Relaxed structures: Zn3In2Se6

In Zn3In2Se6, one In atom in 6 (site 2 of 2) was replaced by Zr, Hg or Pb. All runs used one cell of 33 atoms, in which the atoms and the lattice relaxed.

Zn3In2Se6 (R3), relaxed in r2SCAN (VASP):
{"group": "R3", "cell": {"a": 7.006, "c": 19.989}, "sites": [["In", "3a", 0, 0, 0.1631], ["In", "3a", 0, 0, 0.4969], ["Se", "3a", 0, 0, 0.2953], ["Se", "3a", 0, 0, 0.628], ["Se", "3a", 0, 0, 0.9517], ["Se", "9b", 0.0327, 0.366, 0.4559], ["Zn", "9b", 0.0016, 0.3143, 0]]}

Zr substituting for In (site 2 of 2) in Zn3In2Se6 (R3), 1 in 6, spin-polarized, relaxed in r2SCAN (VASP):
33
Lattice="-3.5109 6.081 0 3.5109 6.081 0 0 0 -20.0717" pbc="T T T"
Se 0 4.054 -19.3
Se 0 8.108 -19.315
Se 0 0 -19.124
In 0 4.054 -16.675
In 0 8.108 -16.67
Se -1.403 6.082 -15.863
Se 2.456 7.906 -15.863
Se -1.053 10.336 -15.863
Zn -1.053 6.184 -13.427
Zn 2.193 8.158 -13.427
Zn -1.139 9.982 -13.427
Se 0 0 -12.619
Se 0 4.054 -12.645
Se 0 8.108 -12.441
Zr 0 0 -9.998
In 0 4.054 -9.946
Se -1.131 6.304 -9.115
Se 2.128 8.031 -9.115
Se -0.997 9.99 -9.115
Zn -1.11 2.121 -6.654
Zn 2.229 4.059 -6.654
Zn -1.119 5.982 -6.654
Se 0 0 -5.888
Se 0 8.108 -5.888
Se 0 4.054 -5.765
In 0 0 -3.235
In 0 8.108 -3.25
Se -1.054 2.235 -2.452
Se 2.102 4.051 -2.452
Se -1.048 5.876 -2.452
Zn -1.301 6.096 0
Zn 2.394 7.987 0
Zn -1.092 10.241 0

Zr substituting for In (site 2 of 2) in Zn3In2Se6 (R3), 1 in 6, spin-polarized, relaxed in PBEsol (VASP) (doubtful):
33
Lattice="-3.4763 6.0211 0 3.4763 6.0211 0 0 0 -19.875" pbc="T T T"
Se 0 4.014 -19.095
Se 0 8.028 -19.148
Se 0 0 -18.891
In 0 4.014 -16.472
In 0 8.028 -16.511
Se -1.455 6.031 -15.718
Se 2.457 7.766 -15.718
Se -1.002 10.287 -15.718
Zn -1.048 6.133 -13.3
Zn 2.166 8.068 -13.3
Zn -1.118 9.884 -13.3
Se 0 0 -12.482
Se 0 4.014 -12.549
Se 0 8.028 -12.273
Zr 0 0 -9.888
In 0 4.014 -9.84
Se -1.107 6.306 -9.039
Se 2.045 7.93 -9.039
Se -0.937 9.848 -9.039
Zn -1.098 2.098 -6.602
Zn 2.209 4.021 -6.602
Zn -1.111 5.923 -6.602
Se 0 0 -5.844
Se 0 8.028 -5.83
Se 0 4.014 -5.686
In 0 0 -3.198
In 0 8.028 -3.198
Se -1.009 2.264 -2.438
Se 2.02 4.015 -2.438
Se -1.011 5.763 -2.438
Zn -1.294 6.022 -0.002
Zn 2.384 7.911 -0.002
Zn -1.09 10.151 -0.002

Hg substituting for In (site 2 of 2) in Zn3In2Se6 (R3), 1 in 6, relaxed in r2SCAN (VASP):
33
Lattice="-3.4907 6.0461 0 3.4907 6.0461 0 0 0 -20.0055" pbc="T T T"
Se 0 8.061 -19.251
Se 0 4.031 -19.233
Se 0 0 -19.044
In 0 4.031 -16.607
In 0 8.061 -16.6
Se -1.046 1.812 -15.797
Se 2.445 4.235 -15.797
Se -1.399 6.046 -15.797
Zn -1.118 6.145 -13.326
Zn 2.218 8.051 -13.326
Zn -1.1 9.988 -13.326
Se 0 0 -12.588
Se 0 4.031 -12.561
Se 0 8.061 -12.395
Hg 0 0 -9.915
In 0 4.031 -9.904
Se -0.977 6.294 -9.102
Se 2.019 8.099 -9.102
Se -1.042 9.791 -9.102
Zn -1.101 2.135 -6.693
Zn 2.192 4.025 -6.693
Zn -1.091 5.932 -6.693
Se 0 0 -5.934
Se 0 8.061 -5.856
Se 0 4.031 -5.7
In 0 0 -3.297
In 0 8.061 -3.249
Se -1.037 2.218 -2.451
Se 2.089 4.039 -2.451
Se -1.051 5.836 -2.451
Zn -1.296 6.055 -0.002
Zn 2.386 7.943 -0.002
Zn -1.09 10.187 -0.002

Hg substituting for In (site 2 of 2) in Zn3In2Se6 (R3), 1 in 6, relaxed in PBEsol (VASP):
33
Lattice="-3.4547 5.9837 0 3.4547 5.9837 0 0 0 -19.8293" pbc="T T T"
Se 0 3.989 -19.061
Se 0 7.978 -19.101
Se 0 0 -18.827
In 0 7.978 -16.457
In 0 3.989 -16.441
Se -1.445 5.988 -15.666
Se 2.446 7.722 -15.666
Se -1.001 10.225 -15.666
Zn -1.111 6.09 -13.218
Zn 2.191 7.961 -13.218
Zn -1.08 9.884 -13.218
Se 0 3.989 -12.469
Se 0 0 -12.449
Se 0 7.978 -12.242
Hg 0 0 -9.788
In 0 3.989 -9.819
Se -0.939 6.283 -9.04
Se 1.938 8.013 -9.04
Se -0.999 9.639 -9.04
Zn -1.104 2.126 -6.642
Zn 2.166 3.964 -6.642
Zn -1.061 5.877 -6.642
Se 0 0 -5.912
Se 0 7.978 -5.793
Se 0 3.989 -5.613
In 0 0 -3.282
In 0 7.978 -3.189
Se -0.991 2.242 -2.439
Se 2.008 4.005 -2.439
Se -1.018 5.721 -2.439
Zn -1.291 5.987 -0.009
Zn 2.37 7.856 -0.009
Zn -1.079 10.092 -0.009

Pb substituting for In (site 2 of 2) in Zn3In2Se6 (R3), 1 in 6, spin-polarized, relaxed in r2SCAN (VASP):
33
Lattice="-3.5133 6.0852 0 3.5133 6.0852 0 0 0 -20.0946" pbc="T T T"
Se 0 4.057 -19.352
Se 0 8.114 -19.346
Se 0 0 -19.123
In 0 4.057 -16.735
In 0 8.114 -16.702
Se -1.061 1.85 -15.892
Se 2.442 4.242 -15.892
Se -1.381 6.079 -15.892
Zn -1.074 6.187 -13.442
Zn 2.205 8.147 -13.442
Zn -1.131 10.007 -13.442
Se 0 0 -12.779
Se 0 4.057 -12.611
Se 0 8.114 -12.474
Pb 0 0 -9.97
In 0 4.057 -9.944
Se -0.888 6.323 -9.085
Se 1.995 8.24 -9.085
Se -1.106 9.778 -9.085
Zn -1.099 2.174 -6.654
Zn 2.18 4.047 -6.654
Zn -1.081 5.95 -6.654
Se 0 0 -5.951
Se 0 8.114 -5.865
Se 0 4.057 -5.653
In 0 0 -3.296
In 0 8.114 -3.252
Se -1.055 2.213 -2.454
Se 2.124 4.065 -2.454
Se -1.069 5.892 -2.454
Zn -1.32 6.106 -0.005
Zn 2.399 7.974 -0.005
Zn -1.079 10.261 -0.005

Pb substituting for In (site 2 of 2) in Zn3In2Se6 (R3), 1 in 6, spin-polarized, relaxed in PBEsol (VASP) (doubtful):
33
Lattice="-3.4761 6.0207 0 3.4761 6.0207 0 0 0 -19.8516" pbc="T T T"
Se 0 4.014 -19.105
Se 0 8.028 -19.136
Se 0 0 -18.843
In 0 4.014 -16.49
In 0 8.028 -16.496
Se -1.434 6.023 -15.699
Se 2.453 7.788 -15.699
Se -1.019 10.272 -15.699
Zn -1.077 6.135 -13.266
Zn 2.178 8.041 -13.266
Zn -1.101 9.907 -13.266
Se 0 0 -12.536
Se 0 4.014 -12.5
Se 0 8.028 -12.265
In 0 4.014 -9.853
Pb 0 0 -9.746
Se -0.797 6.328 -9.013
Se 1.871 8.187 -9.013
Se -1.074 9.568 -9.013
Zn -1.108 2.167 -6.602
Zn 2.154 3.978 -6.602
Zn -1.046 5.897 -6.602
Se 0 0 -5.941
Se 0 8.028 -5.789
Se 0 4.014 -5.563
In 0 0 -3.287
In 0 8.028 -3.182
Se -1.004 2.238 -2.444
Se 2.04 4.032 -2.444
Se -1.036 5.771 -2.444
Zn -1.312 6.027 -0.01
Zn 2.389 7.892 -0.01
Zn -1.076 10.164 -0.01
